Relaxed structures: ZnSe0.25Te0.75/Hg0.1875Cd0.5Mg0.3125S0.5Se0.5 on InP(001)

Each layer is strained to the substrate's lattice, and an alloy is one quasirandom cell.

A superlattice of the two layers (Cd13Hg4Mg7S12Se18Te18Zn24), relaxed in r2SCAN:
96
Lattice="8.3226 0 0 0 8.3226 0 0 0 36.2371" pbc="T T T"
Zn 0.001 4.189 0.689
Zn 4.181 4.225 0.679
Zn 0.09 8.293 0.78
Zn 4.08 8.256 0.771
Te 2.084 4.165 2.236
Se 2.077 8.312 2.241
Te 6.257 4.144 2.26
Te 6.255 8.309 2.254
Zn 2.006 1.991 3.715
Zn 2.085 6.329 3.708
Zn 6.332 2.056 3.828
Zn 6.256 6.23 3.804
Se 0.033 2.051 5.242
Te 4.143 2.059 5.257
Te 0.034 6.235 5.324
Te 4.148 6.25 5.321
Zn 0.023 0.106 6.76
Zn 0.023 4.016 6.753
Zn 4.151 4.126 6.841
Zn 4.178 0.025 6.866
Te 2.073 0.038 8.381
Te 6.283 0.046 8.377
Te 2.064 4.084 8.385
Te 6.267 4.093 8.375
Zn 2.069 6.222 9.85
Zn 6.263 6.24 9.862
Zn 2.089 2.057 10.039
Zn 6.246 2.056 10.048
Se 0.019 2.043 11.407
Se 4.151 2.045 11.412
Te 4.153 6.236 11.419
Te 0.016 6.25 11.426
Zn 0.012 4.043 12.816
Zn 0.085 0.09 12.918
Zn 4.074 0.091 12.92
Zn 4.145 4.026 12.857
Se 2.069 0.067 14.391
Te 6.248 0.052 14.398
Te 2.057 4.102 14.417
Te 6.261 4.076 14.39
Zn 6.215 6.215 15.849
Zn 2.061 6.348 15.781
Zn 1.989 1.987 15.976
Zn 6.359 2.069 16.062
Te 4.124 6.231 17.379
Te 8.312 6.378 17.377
Se 0.026 2.026 17.483
Te 4.157 2.079 17.462
Hg 0.02 4.219 19.07
Mg 8.245 0.121 19.2
Cd 4.226 8.29 19.234
Cd 4.134 4.18 19.273
S 2.043 4.178 20.702
S 6.265 4.229 20.675
Se 2.011 8.316 20.657
S 6.314 8.257 20.678
Cd 6.255 2.094 22.052
Mg 6.214 6.235 22.092
Cd 2.054 2.137 22.192
Cd 2.084 6.197 22.246
S 4.258 6.234 23.58
Se 8.269 2.033 23.75
Se 4.201 2.114 23.69
Se 8.211 6.301 23.694
Cd 4.261 4.272 25.206
Cd 4.221 8.239 25.151
Hg 8.227 4.184 25.301
Mg 8.28 8.308 25.258
Se 2.067 0.009 26.673
Se 2.118 4.192 26.752
Se 6.271 8.313 26.814
S 6.189 4.196 26.87
Mg 6.178 2.15 28.198
Cd 2.119 2.074 28.317
Mg 6.244 6.197 28.26
Hg 2.042 6.291 28.381
Se 8.221 2.038 29.748
S 4.254 2.109 29.694
S 4.259 6.232 29.68
S 8.196 6.296 29.741
Cd 4.28 0.003 31.112
Cd 4.207 4.179 31.173
Mg 8.214 8.245 31.201
Hg 8.26 4.224 31.275
Se 2.063 8.287 32.533
S 2.119 4.196 32.622
S 6.279 8.231 32.688
S 6.177 4.236 32.794
Cd 2.086 2.11 34.049
Cd 6.242 2.037 34.096
Cd 2.167 6.215 34.16
Mg 6.159 6.273 34.161
Se 8.288 6.264 35.61
Se 0.025 2.061 35.675
Se 4.143 2.053 35.687
S 4.209 6.265 35.686
